Relaxed crystal structures

CuGaO2 (R-3m), relaxed in r2SCANh:
{"group": "R-3m", "cell": {"a": 2.961, "c": 17.101}, "sites": [["Cu", "3a", 0, 0, 0], ["Ga", "3b", 0, 0, 0.5], ["O", "6c", 0, 0, 0.108]]}

Cu8Ga7SbO16 (C2/m), relaxed in r2SCANh:
{"group": "C2/m", "cell": {"a": 10.516, "b": 12.122, "c": 6.693, "beta": 121.39}, "sites": [["Cu", "2a", 0, 0, 0], ["Cu", "2b", 0, 0.5, 0], ["Cu", "4g", 0, 0.2503, 0], ["Cu", "8j", 0.2408, 0.1331, 0.9945], ["Ga", "2c", 0, 0, 0.5], ["Ga", "4h", 0, 0.2463, 0.5], ["Ga", "8j", 0.2427, 0.1275, 0.4982], ["Sb", "2d", 0, 0.5, 0.5], ["O", "4i", 0.1061, 0, 0.3226], ["O", "4i", 0.3711, 0, 0.6809], ["O", "8j", 0.1063, 0.2516, 0.324], ["O", "8j", 0.1378, 0.124, 0.6718], ["O", "8j", 0.1563, 0.3598, 0.684]]}

YCu8Ga7O16 (C2/m), relaxed in r2SCANh:
{"group": "C2/m", "cell": {"a": 10.493, "b": 12.103, "c": 6.684, "beta": 121.48}, "sites": [["Y", "2a", 0, 0, 0], ["Cu", "2c", 0, 0, 0.5], ["Cu", "2d", 0, 0.5, 0.5], ["Cu", "4h", 0, 0.25, 0.5], ["Cu", "8j", 0.2424, 0.3685, 0.4964], ["Ga", "2b", 0, 0.5, 0], ["Ga", "4g", 0, 0.2535, 0], ["Ga", "8j", 0.2437, 0.3728, 0.9991], ["O", "4i", 0.127, 0, 0.8192], ["O", "4i", 0.3937, 0, 0.177], ["O", "8j", 0.1063, 0.2487, 0.824], ["O", "8j", 0.1383, 0.376, 0.1728], ["O", "8j", 0.155, 0.1392, 0.1825]]}

Cu8Ga7SbO16 (C2/m), relaxed in PBEsol:
{"group": "C2/m", "cell": {"a": 10.542, "b": 12.155, "c": 6.7, "beta": 121.41}, "sites": [["Cu", "2a", 0, 0, 0], ["Cu", "2b", 0, 0.5, 0], ["Cu", "4g", 0, 0.2498, 0], ["Cu", "8j", 0.24, 0.1347, 0.9945], ["Ga", "2c", 0, 0, 0.5], ["Ga", "4h", 0, 0.2466, 0.5], ["Ga", "8j", 0.2429, 0.1275, 0.4984], ["Sb", "2d", 0, 0.5, 0.5], ["O", "4i", 0.1062, 0, 0.3218], ["O", "4i", 0.3726, 0, 0.6828], ["O", "8j", 0.1059, 0.2518, 0.3228], ["O", "8j", 0.1381, 0.1242, 0.6734], ["O", "8j", 0.1564, 0.3605, 0.6855]]}

YCu8Ga7O16 (C2/m), relaxed in PBEsol:
{"group": "C2/m", "cell": {"a": 10.522, "b": 12.138, "c": 6.687, "beta": 121.55}, "sites": [["Y", "2a", 0, 0, 0], ["Cu", "2c", 0, 0, 0.5], ["Cu", "2d", 0, 0.5, 0.5], ["Cu", "4h", 0, 0.2506, 0.5], ["Cu", "8j", 0.2423, 0.368, 0.4971], ["Ga", "2b", 0, 0.5, 0], ["Ga", "4g", 0, 0.2533, 0], ["Ga", "8j", 0.2441, 0.3729, 0.9996], ["O", "4i", 0.126, 0, 0.8181], ["O", "4i", 0.3937, 0, 0.1778], ["O", "8j", 0.1059, 0.2486, 0.8228], ["O", "8j", 0.1388, 0.376, 0.1747], ["O", "8j", 0.1549, 0.1388, 0.1829]]}

Cu8Ga7SbO16 (Cm), no spin, relaxed in r2SCANh:
{"group": "Cm", "cell": {"a": 10.526, "b": 12.116, "c": 6.688, "beta": 121.8}, "sites": [["Cu", "2a", 0, 0, 0], ["Cu", "2a", 0.482, 0, 0.0208], ["Cu", "4b", 0.0054, 0.249, 0.0006], ["Cu", "4b", 0.2517, 0.1218, 1.0089], ["Cu", "4b", 0.7679, 0.143, 0.0117], ["Ga", "2a", 0.0027, 0, 0.5062], ["Ga", "4b", 0.0049, 0.2466, 0.5056], ["Ga", "4b", 0.2461, 0.125, 0.5053], ["Ga", "4b", 0.7585, 0.1294, 0.5038], ["Sb", "2a", 0.5242, 0, 0.5683], ["O", "2a", 0.1048, 0, 0.3231], ["O", "2a", 0.8931, 0, 0.6755], ["O", "2a", 0.3615, 0, 0.6969], ["O", "2a", 0.6159, 0, 0.3438], ["O", "4b", 0.1108, 0.2472, 0.324], ["O", "4b", 0.8986, 0.2546, 0.6765], ["O", "4b", 0.1386, 0.1228, 0.6796], ["O", "4b", 0.8615, 0.1256, 0.3309], ["O", "4b", 0.1701, 0.3476, 0.6912], ["O", "4b", 0.8638, 0.3756, 0.3381]]}

YCu8Ga7O16 (C2/m), no spin, relaxed in r2SCANh:
{"group": "C2/m", "cell": {"a": 10.494, "b": 12.105, "c": 6.685, "beta": 121.48}, "sites": [["Y", "2a", 0, 0, 0], ["Cu", "2c", 0, 0, 0.5], ["Cu", "2d", 0, 0.5, 0.5], ["Cu", "4h", 0, 0.25, 0.5], ["Cu", "8j", 0.2424, 0.3685, 0.4963], ["Ga", "2b", 0, 0.5, 0], ["Ga", "4g", 0, 0.2535, 0], ["Ga", "8j", 0.2438, 0.3728, 0.9991], ["O", "4i", 0.127, 0, 0.8192], ["O", "4i", 0.3936, 0, 0.177], ["O", "8j", 0.1063, 0.2487, 0.824], ["O", "8j", 0.1383, 0.3761, 0.1728], ["O", "8j", 0.155, 0.1393, 0.1824]]}

Cu8InGa7O16 (C2/m), relaxed in r2SCANh:
{"group": "C2/m", "cell": {"a": 10.404, "b": 12.01, "c": 6.676, "beta": 121.24}, "sites": [["Cu", "2a", 0, 0, 0], ["Cu", "2b", 0, 0.5, 0], ["Cu", "4g", 0, 0.2497, 0], ["Cu", "8j", 0.2448, 0.3705, 0.9968], ["In", "2c", 0, 0, 0.5], ["Ga", "2d", 0, 0.5, 0.5], ["Ga", "4h", 0, 0.2522, 0.5], ["Ga", "8j", 0.2458, 0.3735, 0.4988], ["O", "4i", 0.1207, 0, 0.3213], ["O", "4i", 0.3932, 0, 0.6768], ["O", "8j", 0.1071, 0.2491, 0.324], ["O", "8j", 0.1396, 0.3757, 0.6735], ["O", "8j", 0.1505, 0.1344, 0.6806]]}

Cu8Ga7RhO16 (C2/m), relaxed in r2SCANh:
{"group": "C2/m", "cell": {"a": 10.305, "b": 11.9, "c": 6.651, "beta": 121.09}, "sites": [["Cu", "2a", 0, 0, 0], ["Cu", "2b", 0, 0.5, 0], ["Cu", "4g", 0, 0.2501, 0], ["Cu", "8j", 0.2499, 0.1248, 0.0003], ["Ga", "2c", 0, 0, 0.5], ["Ga", "4h", 0, 0.249, 0.5], ["Ga", "8j", 0.2484, 0.1255, 0.4995], ["Rh", "2d", 0, 0.5, 0.5], ["O", "4i", 0.1073, 0, 0.3237], ["O", "4i", 0.3869, 0, 0.6762], ["O", "8j", 0.1077, 0.2501, 0.3238], ["O", "8j", 0.1416, 0.1246, 0.6759], ["O", "8j", 0.1447, 0.3713, 0.6764]]}

Cu8Ga7VO16 (C2/m), relaxed in r2SCANh:
{"group": "C2/m", "cell": {"a": 10.3, "b": 11.892, "c": 6.646, "beta": 121.11}, "sites": [["Cu", "2a", 0, 0, 0], ["Cu", "2b", 0, 0.5, 0], ["Cu", "4g", 0, 0.2499, 0], ["Cu", "8j", 0.2495, 0.1254, 0.0009], ["Ga", "2c", 0, 0, 0.5], ["Ga", "4h", 0, 0.2494, 0.5], ["Ga", "8j", 0.2491, 0.1253, 0.5003], ["V", "2d", 0, 0.5, 0.5], ["O", "4i", 0.1077, 0, 0.324], ["O", "4i", 0.3883, 0, 0.676], ["O", "8j", 0.1077, 0.2501, 0.3241], ["O", "8j", 0.1415, 0.1247, 0.6762], ["O", "8j", 0.1438, 0.3725, 0.6754]]}

Cu8Ga7AlO16 (C2/m), relaxed in r2SCANh:
{"group": "C2/m", "cell": {"a": 10.205, "b": 11.783, "c": 6.631, "beta": 120.85}, "sites": [["Cu", "2a", 0, 0, 0], ["Cu", "2b", 0, 0.5, 0], ["Cu", "4g", 0, 0.2497, 0], ["Cu", "8j", 0.2482, 0.3765, 0.998], ["Ga", "2c", 0, 0, 0.5], ["Ga", "4h", 0, 0.2508, 0.5], ["Ga", "8j", 0.2483, 0.3756, 0.499], ["Al", "2d", 0, 0.5, 0.5], ["O", "4i", 0.1086, 0, 0.3246], ["O", "4i", 0.3973, 0, 0.6747], ["O", "8j", 0.1084, 0.2496, 0.3241], ["O", "8j", 0.1382, 0.3792, 0.6732], ["O", "8j", 0.1429, 0.1253, 0.6773]]}

Cu8Ga7SiO16 (C2/m), relaxed in r2SCANh:
{"group": "C2/m", "cell": {"a": 10.169, "b": 11.739, "c": 6.671, "beta": 120.43}, "sites": [["Cu", "2a", 0, 0, 0], ["Cu", "2b", 0, 0.5, 0], ["Cu", "4g", 0, 0.2517, 0], ["Cu", "8j", 0.2435, 0.3814, 0.9967], ["Ga", "2c", 0, 0, 0.5], ["Ga", "4h", 0, 0.25, 0.5], ["Ga", "8j", 0.2489, 0.3754, 0.4993], ["Si", "2d", 0, 0.5, 0.5], ["O", "4i", 0.1108, 0, 0.3264], ["O", "4i", 0.4058, 0, 0.6694], ["O", "8j", 0.1089, 0.2503, 0.3256], ["O", "8j", 0.1311, 0.3869, 0.668], ["O", "8j", 0.1439, 0.1257, 0.6782]]}
